Relaxed structures from a DFT study of an N vacancy near the interface of Al2O3 on Al0.25Ga0.75N(0001)

They can include metastable forms and reference structures, such as a clean host or a free molecule. Learned potentials proposed many of the starting structures, and made any amorphous part.

A reaction's end (Al71Ga56H5N74O79, charge +2), relaxed in HSE06:
285
Lattice="11.4785 0 0 -0.4415 11.47 0 -0.3357 -0.4538 23.5157" pbc="T T T"
N 3.488 0.887 0.022
N 5.57 3.179 0.043
N 2.528 3.998 0.127
N 10.946 4.793 0.126
N 7.836 5.494 0.07
N 0.797 10.094 0.067
N 0.355 1.683 0.211
N 8.72 2.4 0.163
N 4.705 6.29 0.21
N 6.915 8.593 0.192
N 6.534 0.164 0.325
N 1.732 7.082 0.287
N 10.036 7.846 0.334
N 3.943 9.331 0.259
N 9.112 10.919 0.344
Al 5.174 1.458 0.73
Ga 2.179 2.18 0.731
Ga 7.346 3.718 0.688
Ga 10.473 3.004 0.757
Ga 4.318 4.465 0.771
Ga 1.219 5.256 0.806
Ga 9.566 6 0.81
Ga 6.535 6.763 0.781
Ga 2.562 10.623 0.763
Ga 10.954 11.341 0.815
Al 8.281 0.72 0.887
Al 3.483 7.575 0.851
Ga 0.353 8.353 0.853
Ga 8.662 9.092 0.905
Al 5.662 9.837 0.865
N 5.173 1.394 2.677
N 2.156 2.169 2.708
N 10.518 2.969 2.711
N 7.4 3.725 2.688
N 4.318 4.489 2.73
N 6.527 6.797 2.735
N 3.402 7.562 2.739
N 2.554 10.669 2.727
N 8.245 0.683 2.765
N 1.242 5.301 2.76
N 9.614 6.013 2.764
N 0.396 8.309 2.796
N 8.728 9.089 2.82
N 5.663 9.89 2.753
N 10.953 11.37 2.759
Al 6.508 0.183 3.33
Al 3.447 0.931 3.331
Ga 0.367 1.698 3.349
Ga 8.738 2.475 3.348
Ga 5.644 3.194 3.311
Ga 2.552 3.977 3.337
Ga 7.836 5.501 3.349
Ga 4.759 6.283 3.341
Ga 3.872 9.367 3.342
Ga 10.952 4.746 3.373
Al 1.685 7.044 3.365
Ga 10.072 7.805 3.373
Ga 6.958 8.575 3.397
Ga 0.814 10.115 3.395
Ga 9.166 10.889 3.386
N 6.537 0.18 5.236
N 3.419 0.897 5.262
N 0.326 1.722 5.316
N 8.795 2.474 5.313
N 5.659 3.214 5.276
N 2.555 3.976 5.298
N 10.938 4.705 5.338
N 7.826 5.54 5.307
N 4.811 6.312 5.302
N 1.677 7.034 5.267
N 10.051 7.836 5.329
N 3.855 9.387 5.306
N 9.185 10.839 5.344
N 7.007 8.558 5.351
N 0.843 10.128 5.352
Ga -0.08 -0.081 5.943
Ga 8.302 0.68 5.912
Ga 5.197 1.431 5.871
Ga 2.108 2.195 5.918
Al 10.515 2.959 5.934
Ga 7.432 3.733 5.901
Ga 4.335 4.507 5.868
Ga 1.231 5.255 5.93
Ga 9.617 6.026 5.906
Al 6.548 6.801 5.893
Ga 3.444 7.572 5.886
Ga 0.36 8.323 5.917
Al 8.754 9.083 5.916
Ga 5.66 9.866 5.885
Al 2.569 10.631 5.909
N 5.191 1.45 7.844
N 4.292 4.494 7.815
N 6.561 6.8 7.786
N 3.458 7.609 7.844
N 8.787 9.098 7.819
N 5.633 9.874 7.836
N -0.039 -0.05 7.911
N 8.305 0.702 7.884
N 2.084 2.227 7.933
N 10.518 2.903 7.854
N 7.459 3.698 7.862
N 1.269 5.231 7.915
N 9.64 6.013 7.855
N 0.372 8.316 7.875
N 2.602 10.61 7.854
Ga 3.436 0.945 8.439
Al 8.766 2.448 8.445
Ga 5.652 3.249 8.411
Al 2.594 3.989 8.445
Ga 7.869 5.517 8.45
Ga 4.788 6.292 8.384
Ga 7.001 8.607 8.408
Al 3.923 9.348 8.4
Ga 6.528 0.185 8.478
Al 0.343 1.688 8.514
Ga 10.926 4.72 8.482
Ga 1.704 7.056 8.479
Ga 10.083 7.789 8.49
Ga 0.81 10.092 8.491
Ga 9.214 10.883 8.487
N 8.787 2.465 10.337
N 4.809 6.267 10.311
N 6.994 8.68 10.348
N 3.96 9.364 10.295
N 5.604 3.267 10.355
N 2.671 4.013 10.362
N 7.841 5.518 10.406
N 10.102 7.758 10.448
N 9.246 10.886 10.448
N 6.445 0.206 10.454
N 0.328 1.678 10.475
N 10.897 4.697 10.456
N 1.728 7.05 10.465
N 0.897 10.062 10.483
Ga 7.412 3.707 10.911
Ga 1.235 5.235 10.875
Ga 6.546 6.853 10.93
Ga 3.54 7.563 10.941
Al 2.645 10.492 10.876
Ga 5.099 1.525 10.974
Ga 2.037 2.34 11.04
Al 10.461 2.946 11.028
Al 4.403 4.568 10.967
Ga 8.787 9.101 10.988
Al 5.678 9.884 10.963
Ga 8.3 0.692 11.05
Ga 0.366 8.25 11.148
Ga -0.03 -0.173 11.177
Ga 9.562 6.003 11.164
H 8.322 0.704 12.59
O 3.104 10.835 12.558
O 7.29 3.337 12.745
O 4.708 4.755 12.742
O 1.126 5.054 12.698
O 6.642 7.285 12.707
O 3.92 7.504 12.748
O 5.565 9.86 12.727
O 4.671 2.015 12.797
O 10.372 3.008 12.848
O 9.084 8.945 12.815
O 1.806 2.55 12.915
O 9.039 6.097 13.007
O -0.183 10.728 12.984
H 3.013 -0.014 13.122
O 0.249 7.904 13.058
Al 8.183 7.621 13.544
Al 5.639 3.375 13.613
Al 8.742 2.864 13.717
Al 0.436 3.659 13.686
Al 5.398 8.231 13.675
Al 3.984 6.054 13.773
Al 0.825 6.398 13.797
Al 4.451 10.701 13.802
Al 3.218 2.211 13.919
Al 10.538 9.141 13.973
Al 1.211 -0.235 14.411
O 2.796 0.589 14.524
O 8.594 1.313 14.621
O -0.371 5.321 14.577
O 2.414 6.186 14.622
O 6.986 8.528 14.744
O 4.08 3.494 14.825
Al 9.326 5.69 14.811
O 4.333 9.313 14.837
O 5.445 0.48 14.913
O 5.112 6.761 14.896
O 8.981 3.944 15.041
O 9.619 7.608 14.982
O 0.165 0.899 15.138
O 6.601 2.942 15.108
O 9.435 10.206 15.103
O 0.644 9.657 15.183
Al 9.942 0.456 15.414
O 0.825 3.357 15.411
Al 7.017 1.167 15.474
O 7.526 5.858 15.528
Al 7.995 9.518 15.842
Al 6.508 7.224 16.015
Al 7.47 4.158 16.186
Al -0.113 4.769 16.345
Al 2.368 6.363 16.394
O 7.314 11.04 16.403
Al 4.043 9.025 16.528
Al 4.67 0.759 16.561
Al 0.422 1.978 16.619
Al 4.324 3.851 16.565
O 2.525 8.121 16.672
O 9.75 5.694 16.799
O 0.728 6.223 16.787
Al 0.962 9.06 16.807
O 10.167 1.315 16.901
Al 9.64 7.471 16.928
O 7.974 8.158 16.977
O 6.248 1.357 17.124
O 3.817 2.218 17.116
O 5.895 4.423 17.22
O 5.302 7.938 17.212
O 3.233 5.096 17.259
O 10.77 8.788 17.327
O 3.971 10.644 17.301
O -0.233 3.447 17.574
O 8.452 3.746 17.679
Al 7.249 0.255 17.989
O 1.457 1.298 17.95
Al 9.536 2.439 18.067
O 1.552 9.784 18.361
Al 9.055 5.278 18.578
O 8.453 1.154 18.789
Al 3.285 2.245 18.843
O 9.699 7.104 18.86
Al 5.054 7.58 18.944
Al 10.26 9.23 19.001
Al 1.516 -0.087 19.086
Al 5.871 4.551 19.054
O 5.9 10.681 19.082
O 2.098 3.584 19.192
Al 2.908 5.221 19.248
O 8.654 10.045 19.178
O -0.642 10.93 19.214
O 4.623 5.917 19.277
O 1.658 6.558 19.334
O 3.725 8.722 19.26
Al 4.082 10.549 19.258
O 3.392 0.518 19.426
Al 0.271 3.392 19.361
O 10.559 2.092 19.525
O 4.781 3.185 19.513
O 10.622 4.856 19.497
Al 1.928 8.359 19.543
Al 9.859 0.418 19.61
O 7.502 5.133 19.582
Al -0.209 6.579 19.713
Al 7.106 9.586 19.74
O 6.479 8.003 19.81
O 0.099 8.423 19.958
O 1.589 -0.35 21.012
O 6.701 1.995 21.237
O 0.547 3.563 21.221
O 3.034 5.037 21.166
O 3.964 10.527 21.187
O 9.298 0.525 21.326
O 3.39 2.197 21.407
Al 5.22 2.851 21.442
O 5.77 4.674 21.417
O 2.034 8.58 21.351
O 8.92 3.767 21.478
Al 7.572 5.043 21.523
O 10.794 6.288 21.467
O 7.233 9.665 21.501
Al 3.166 0.373 21.573
O 8.003 6.84 21.611
O 4.807 7.553 21.598
O 10.005 9.197 21.613
Al 0.464 9.523 21.637
Al 10.575 4.468 21.734
Al 8.319 2.036 21.784
Al 2.234 3.558 21.766
Al 6.61 7.984 21.768
Al 4.452 5.808 21.862
Al 3.655 8.915 21.913
Al 9.61 7.46 22.027
Al 8.736 10.392 22.046
H 0.01 1.204 22.707
H 6.231 -0.306 22.817
H 1.366 6.653 22.783
